Relaxed crystal structures

Sc3MgCo2 (P4/mmm), relaxed in r2SCAN:
{"group": "P4/mmm", "cell": {"a": 3.174, "c": 10.942}, "sites": [["Sc", "1a", 0, 0, 0], ["Sc", "2g", 0, 0, 0.2819], ["Mg", "1d", 0.5, 0.5, 0.5], ["Co", "2h", 0.5, 0.5, 0.1486]]}

Sc3MgCo2 (R-3m), relaxed in r2SCAN:
{"group": "R-3m", "cell": {"a": 8.664, "c": 20.014}, "sites": [["Sc", "18h", 0.1296, 0.8704, 0.6856], ["Sc", "18h", 0.1307, 0.8693, 0.4395], ["Mg", "3a", 0, 0, 0], ["Mg", "9d", 0.5, 0, 0.5], ["Co", "6c", 0, 0, 0.1879], ["Co", "18h", 0.1129, 0.8871, 0.0997]]}

Fe4Co8GaSi3 (Pm-3m), relaxed in r2SCAN:
{"group": "Pm-3m", "cell": {"a": 5.615}, "sites": [["Ga", "1a", 0, 0, 0], ["Si", "3c", 0, 0.5, 0.5], ["Fe", "1b", 0.5, 0.5, 0.5], ["Fe", "3d", 0.5, 0, 0], ["Co", "8g", 0.2535, 0.2535, 0.2535]]}
